Relaxed surfaces of Sc2Lu2SiTe2Bi (R-3m)

Miller indices refer to the conventional cell with roughly a = 4.2 Å, c = 41.5 Å. A slab's termination, or an adsorbate's site, needn't be the most stable one. Unless it was free, the lattice is the bulk crystal's, which may come from another functional.

A (01-18) slab (4 Bi, 8 Lu, 8 Sc, 4 Si and 8 Te atoms), relaxed in r2SCAN with the first 16 atoms held:
32
Lattice="4.1709 0 0 0 16.8259 0 0 0 24.5797" pbc="T T F"
Sc 2.085 10.332 10.582
Te 0 12.586 10.687
Lu 2.085 14.764 10.739
Bi 0 0.142 10.809
Si 0 8.555 10.809
Lu 2.085 2.345 10.879
Te 0 4.523 10.931
Sc 2.085 6.777 11.036
Sc 0 8.264 13.543
Te 2.085 10.518 13.649
Lu 0 12.696 13.701
Lu 0 0.278 13.841
Si 2.085 6.487 13.771
Bi 2.085 14.9 13.771
Te 2.085 2.455 13.893
Sc 0 4.709 13.998
Bi 2.085 2.269 7.545
Te 2.085 14.661 7.612
Te 2.085 6.556 7.778
Si 2.085 10.534 7.828
Lu 0 0.079 7.891
Sc 0 12.226 7.885
Lu 0 4.419 8.032
Sc 0 8.739 8.187
Sc 2.085 6.303 16.392
Lu 2.085 10.622 16.548
Sc 2.085 2.815 16.695
Lu 2.085 14.962 16.688
Si 0 4.508 16.752
Te 0 8.485 16.801
Te 0 0.381 16.968
Bi 0 12.772 17.034

A (0 1 -1 11) slab (8 Bi, 16 Lu, 16 Sc, 8 Si and 16 Te atoms), relaxed in r2SCAN with the first 22 atoms held:
64
Lattice="4.1709 0 0 0 38.249 0 0 0 25.7642" pbc="T T F"
Lu 0 5.257 11.169
Lu 2.085 24.382 11.169
Bi 2.085 7.424 11.579
Bi 0 26.548 11.579
Lu 0 9.59 11.99
Lu 2.085 28.714 11.99
Te 2.085 11.733 12.378
Te 0 30.858 12.378
Sc 0 13.944 12.831
Sc 2.085 33.068 12.831
Si 2.085 15.735 12.882
Sc 0 17.526 12.933
Si 0 34.86 12.882
Sc 2.085 36.651 12.933
Te 0 0.612 13.386
Te 2.085 19.737 13.386
Lu 2.085 2.756 13.774
Lu 0 21.88 13.774
Bi 0 4.922 14.185
Bi 2.085 24.047 14.185
Lu 2.085 7.088 14.596
Lu 0 26.213 14.596
Si 2.085 20.796 7.636
Sc 0 19.212 7.858
Sc 0 22.5 8.085
Te 2.085 24.808 8.075
Te 0 5.865 8.203
Lu 2.085 7.88 8.666
Bi 0 10.143 8.737
Lu 0 26.976 8.7
Bi 2.085 29.18 8.67
Lu 2.085 12.155 9.503
Lu 0 31.216 9.505
Te 0 14.302 9.579
Te 2.085 33.365 9.58
Sc 2.085 16.358 10.315
Si 0 18.157 10.27
Sc 0 35.445 10.315
Si 2.085 37.266 10.254
Sc 2.085 19.976 10.377
Sc 0 0.69 10.553
Te 2.085 3.031 10.749
Te 0 22.22 10.882
Te 2.085 28.375 14.882
Te 0 9.314 15.015
Sc 2.085 11.655 15.211
Sc 2.085 15.15 15.449
Sc 0 30.619 15.387
Sc 0 34.237 15.45
Si 0 13.328 15.51
Si 2.085 32.437 15.494
Te 0 17.23 16.184
Te 2.085 36.293 16.185
Lu 0 0.19 16.262
Lu 2.085 19.379 16.259
Bi 2.085 2.203 17.027
Lu 0 4.466 17.098
Bi 0 21.414 17.094
Lu 2.085 23.618 17.064
Te 2.085 6.481 17.561
Te 0 25.787 17.689
Sc 2.085 28.095 17.68
Sc 2.085 31.382 17.906
Si 0 29.798 18.128

A (01-15) slab (4 Bi, 8 Lu, 8 Sc, 4 Si and 8 Te atoms), relaxed in r2SCAN with the first 12 atoms held:
32
Lattice="4.1709 0 0 2.0855 15.0524 0 0 0 28.1423" pbc="T T F"
Bi 2.085 3.914 11.673
Lu 4.171 1.74 12.038
Te 4.171 14.647 12.415
Sc 2.085 12.416 12.756
Si 4.171 10.718 13.328
Sc 2.085 9.02 13.901
Te 4.171 6.79 14.241
Lu 2.085 4.644 14.619
Bi 4.171 2.47 14.984
Lu 2.085 0.295 15.348
Te 2.085 13.202 15.726
Sc 4.171 10.972 16.066
Te 4.171 9.651 7.583
Bi 4.171 5.386 8.045
Lu 2.085 7.694 8.087
Lu 2.085 3.33 8.797
Te 4.171 1.055 8.993
Sc 4.171 13.838 9.712
Si 2.085 12.183 10.036
Sc 4.171 10.446 10.504
Te 2.085 8.215 10.98
Lu 4.171 6.06 11.204
Si 2.085 9.29 16.552
Sc 4.171 7.612 17.145
Te 2.085 5.211 17.583
Lu 4.171 2.969 17.853
Lu 2.085 13.886 18.532
Bi 2.085 0.998 18.684
Sc 2.085 9.785 19.109
Te 4.171 11.89 19.214
Si 4.171 8.139 19.897
Sc 2.085 6.663 20.011
